Relaxed point defects in SrNb2O4 (Pbcm)

Each is one defect in a periodic cell, named by the atoms that it adds and removes. Nearby atoms may have rearranged, and its site needn't be the most stable one. Unless it was free, the lattice is the bulk crystal's, which may come from another functional.

One O vacancy (Nb32O63Sr16), relaxed in HSE06:
111
Lattice="-10.1383 0 5.8541 10.1383 0 5.8541 0 12.4895 0" pbc="T T T"
O 0.045 4.416 0.026
O -0.039 10.659 0.029
Sr 1.026 0.026 1.464
O -2.476 1.821 1.464
Nb -0.798 3.075 1.464
O -2.477 4.36 1.464
Sr -1.023 6.275 1.464
Nb 0.797 9.308 1.464
O 2.476 10.596 1.464
Nb -3.319 3.111 2.927
Nb 1.75 3.113 2.927
O -5.022 4.42 2.902
O 0.045 4.416 2.901
O -0.048 8.044 2.947
Nb -1.752 9.356 2.925
Nb 3.321 9.36 2.934
O -0.039 10.659 2.898
O -5.023 1.806 2.953
O 0.048 1.802 2.951
O 5.008 8.043 2.959
O -7.543 1.862 4.392
O -2.476 1.86 4.392
O 2.595 1.862 4.39
Nb -5.868 3.149 4.391
Nb -0.798 3.144 4.39
Nb 4.271 3.149 4.39
O -7.544 4.402 4.391
O -2.473 4.401 4.389
O 2.594 4.402 4.39
Sr -4.057 6.19 4.387
Sr 1.014 6.19 4.382
Sr 6.082 6.19 4.394
O -2.596 8.103 4.388
O 2.481 8.105 4.389
O 7.543 8.103 4.393
Nb -4.273 9.39 4.389
Nb 0.798 9.383 4.386
Nb 5.865 9.39 4.392
O -2.595 10.643 4.392
O 7.544 10.643 4.39
O 2.464 10.654 4.387
Sr -6.082 12.434 4.393
Sr -1.01 12.43 4.387
Sr 4.056 12.434 4.389
O -10.09 1.802 5.83
O -5.022 1.809 5.831
O 0.047 1.804 5.829
O 5.115 1.806 5.828
O -5.13 8.043 5.822
O -0.047 8.044 5.828
O 10.09 8.044 5.834
O 5.021 8.053 5.833
Nb -6.817 9.36 5.847
Nb -8.388 3.113 5.854
Nb -3.318 3.115 5.854
Nb 1.751 3.112 5.854
Nb 6.819 3.111 5.854
O -5.024 4.428 5.881
O 0.048 4.418 5.877
O 5.116 4.42 5.879
Nb -1.754 9.351 5.853
Nb 3.317 9.363 5.854
Nb 8.387 9.356 5.856
O -5.118 10.664 5.885
O -0.051 10.659 5.879
O 5.022 10.669 5.878
Sr -4.053 0.034 7.318
Sr 1.01 0.035 7.318
Sr 6.079 0.036 7.318
O -7.542 1.826 7.318
O -2.475 1.825 7.318
O 2.595 1.823 7.318
Nb -5.868 3.084 7.318
Nb -0.798 3.079 7.318
Nb 4.27 3.08 7.318
O -7.549 4.371 7.318
O -2.474 4.365 7.318
O 2.593 4.364 7.318
Sr -6.096 6.281 7.318
Sr -1.007 6.279 7.318
Sr 4.052 6.285 7.318
O -2.598 8.058 7.318
O 2.473 8.07 7.318
O 7.537 8.066 7.318
Nb -4.28 9.312 7.318
Nb 0.797 9.321 7.318
Nb 5.866 9.326 7.318
O -2.597 10.6 7.318
O 2.471 10.611 7.318
O 7.545 10.61 7.318
O -5.118 10.664 8.75
O -5.022 1.809 8.804
O 0.047 1.804 8.806
Nb -3.318 3.115 8.781
Nb 1.751 3.112 8.782
O -5.024 4.428 8.754
O 0.048 4.418 8.758
O -0.047 8.044 8.807
O 5.021 8.053 8.803
Nb -1.754 9.351 8.782
Nb 3.317 9.363 8.781
O -0.051 10.659 8.757
O 5.022 10.669 8.757
O -2.476 1.86 10.243
Nb -0.798 3.144 10.245
O -2.473 4.401 10.246
O 2.481 8.105 10.246
Nb 0.798 9.383 10.249
O 2.464 10.654 10.248
Sr -1.01 12.43 10.248
Sr 1.014 6.19 10.254
